Relaxed structures: Sn(100) on YF3(111) (β-YF3 structure)

The metal film is strained to fit the substrate, and the learned potential PET-MAD placed it. DFT then relaxed the substrate's upper half and the film's two nearest planes, with the rest of the film rigid.

The strained film alone (48 Sn atoms), relaxed in r2SCAN+rVV10:
48
Lattice="-5.2555 7.7232 0 -10.1588 -7.7232 0 0 0 31.6392" pbc="T T F"
Sn -9.393 -5.324 17.398
Sn -6.897 -3.376 17.413
Sn -11.167 -2.775 17.412
Sn -4.324 -1.473 17.419
Sn -8.676 -0.831 17.404
Sn -12.917 -0.194 17.43
Sn -1.809 0.483 17.406
Sn -6.095 1.088 17.424
Sn -10.394 1.771 17.415
Sn -3.595 3.048 17.409
Sn -7.82 3.682 17.41
Sn -5.326 5.628 17.418
Sn -7.81 -2.034 20.145
Sn -1.02 -0.765 20.148
Sn -2.725 1.834 20.136
Sn -11.339 3.095 20.149
Sn -10.254 -4.117 20.154
Sn -12.026 -1.547 20.157
Sn -5.183 -0.243 20.16
Sn -9.569 0.529 20.151
Sn -13.806 1.014 20.16
Sn -6.952 2.328 20.173
Sn -4.489 4.396 20.155
Sn -8.726 4.878 20.154
Sn -9.634 -5.034 23.063
Sn -6.657 -3.747 23.063
Sn -11.386 -2.46 23.063
Sn -8.409 -1.172 23.063
Sn -4.555 -1.172 23.063
Sn -13.138 0.115 23.063
Sn -1.577 0.115 23.063
Sn -10.16 1.402 23.063
Sn -6.307 1.402 23.063
Sn -3.329 2.689 23.063
Sn -8.059 3.976 23.063
Sn -5.081 5.264 23.063
Sn -10.072 -4.39 25.996
Sn -6.219 -4.39 25.996
Sn -11.824 -1.816 25.996
Sn -7.971 -1.816 25.996
Sn -4.993 -0.529 25.996
Sn -1.139 -0.529 25.996
Sn -13.576 0.758 25.996
Sn -9.722 0.758 25.996
Sn -6.745 2.046 25.996
Sn -2.891 2.046 25.996
Sn -8.497 4.62 25.996
Sn -4.643 4.62 25.996

The substrate's slab alone (72 F and 24 Y atoms), relaxed in r2SCAN+rVV10:
96
Lattice="-5.2555 7.7232 0 -10.1588 -7.7232 0 0 0 31.6392" pbc="T T F"
F -11.146 -0.928 5.5
F -3.439 -0.928 5.5
F -9.105 -6.395 5.818
F -6.653 1.328 5.818
F -11.129 -4.061 6.091
F -13.343 -2.385 6.112
F -5.636 -2.385 6.112
F -8.677 3.662 6.091
Y -13.104 -0.273 6.529
Y -5.397 -0.273 6.529
F -11.274 1.261 6.56
F -3.567 1.261 6.56
F -7.544 -4.262 6.693
F -5.092 3.461 6.693
Y -9.705 -0.399 7.004
Y -1.998 -0.399 7.004
Y -10.638 3.373 7.166
Y -2.931 3.373 7.166
F -7.478 -0.768 7.369
F -8.939 1.601 7.388
F -1.232 1.601 7.388
F -5.026 6.955 7.369
Y -9.539 -4.764 7.475
Y -7.087 2.959 7.475
F -9.298 -2.45 7.773
F -6.847 5.274 7.773
F -11.646 -0.984 8.098
F -3.939 -0.984 8.098
F -13.403 1.221 8.188
F -5.696 1.221 8.188
F -11.407 -3.741 8.595
F -8.955 3.982 8.595
F -6.049 -2.798 8.676
F -3.597 4.926 8.676
F -9.341 -0.24 9.17
F -1.634 -0.24 9.17
F -10.995 2.166 9.217
F -3.288 2.166 9.217
F -8.197 -4.175 9.325
F -5.745 3.548 9.325
Y -7.916 -1.936 9.659
Y -5.464 5.787 9.659
F -10.079 -5.865 9.787
F -7.628 1.859 9.787
F -13.772 -0.612 9.885
F -6.065 -0.612 9.885
Y -12.077 -2.146 10.059
Y -4.37 -2.146 10.059
Y -13.149 1.579 10.375
Y -5.442 1.579 10.375
F -9.881 -2.406 10.629
F -11.444 0.038 10.596
F -3.737 0.038 10.596
F -7.43 5.317 10.629
Y -9.588 1.395 10.816
Y -1.881 1.395 10.816
F -11.743 -4.125 11.156
F -9.292 3.598 11.156
F -6.513 -2.778 11.255
F -8.176 -0.336 11.299
F -0.469 -0.336 11.299
F -4.062 4.945 11.255
F -11.471 2.236 11.784
F -3.764 2.236 11.784
F -8.578 -4.555 11.873
F -6.126 3.168 11.873
F -11.803 -1.816 12.283
F -4.096 -1.816 12.283
F -13.577 0.418 12.361
F -5.87 0.418 12.361
F -10.672 -5.844 12.712
F -8.221 1.879 12.712
Y -10.432 -3.54 13.036
Y -7.981 4.183 13.036
F -8.586 -2.186 13.074
F -10.035 0.195 13.118
F -2.328 0.195 13.118
F -6.135 5.537 13.074
Y -6.887 -3.958 13.304
Y -4.436 3.765 13.304
Y -7.808 -0.182 13.453
Y -5.356 7.541 13.453
F -12.433 -4.046 13.788
F -9.982 3.677 13.788
F -13.95 -1.842 13.887
F -6.243 -1.842 13.887
Y -12.12 -0.302 13.923
Y -4.413 -0.302 13.923
F -8.836 -4.238 14.4
F -11.884 1.807 14.356
F -4.177 1.807 14.356
F -6.385 3.485 14.4
F -10.876 -1.908 14.663
F -3.168 -1.909 14.663
F -14.076 0.343 14.961
F -6.369 0.343 14.961

The strained film alone (48 Sn atoms), relaxed in r2SCAN+rVV10:
48
Lattice="-5.2555 7.7232 0 -10.1588 -7.7232 0 0 0 31.6392" pbc="T T F"
Sn -9.671 -5.585 17.362
Sn -7.165 -3.63 17.365
Sn -11.423 -3.01 17.362
Sn -4.592 -1.723 17.362
Sn -8.916 -1.056 17.365
Sn -13.175 -0.436 17.362
Sn -2.085 0.231 17.365
Sn -6.344 0.851 17.362
Sn -10.668 1.518 17.365
Sn -3.837 2.806 17.365
Sn -8.096 3.426 17.362
Sn -5.589 5.38 17.365
Sn -10.518 -4.372 20.103
Sn -8.064 -2.285 20.107
Sn -12.27 -1.798 20.103
Sn -5.439 -0.511 20.103
Sn -9.816 0.289 20.107
Sn -14.022 0.776 20.103
Sn -2.984 1.577 20.107
Sn -7.191 2.063 20.103
Sn -11.567 2.864 20.107
Sn -4.736 4.151 20.107
Sn -8.943 4.638 20.103
Sn -6.488 6.725 20.107
Sn -9.906 -5.246 23.004
Sn -6.929 -3.959 23.004
Sn -11.658 -2.672 23.004
Sn -8.681 -1.385 23.004
Sn -4.827 -1.385 23.004
Sn -13.41 -0.098 23.004
Sn -1.849 -0.098 23.004
Sn -10.432 1.19 23.004
Sn -6.579 1.19 23.004
Sn -3.601 2.477 23.004
Sn -8.331 3.764 23.004
Sn -5.353 5.051 23.004
Sn -10.344 -4.603 25.938
Sn -6.491 -4.603 25.938
Sn -12.096 -2.028 25.938
Sn -8.243 -2.028 25.938
Sn -5.265 -0.741 25.938
Sn -1.411 -0.741 25.938
Sn -13.848 0.546 25.938
Sn -9.995 0.546 25.938
Sn -7.017 1.833 25.938
Sn -3.163 1.833 25.938
Sn -8.769 4.408 25.938
Sn -4.915 4.408 25.938
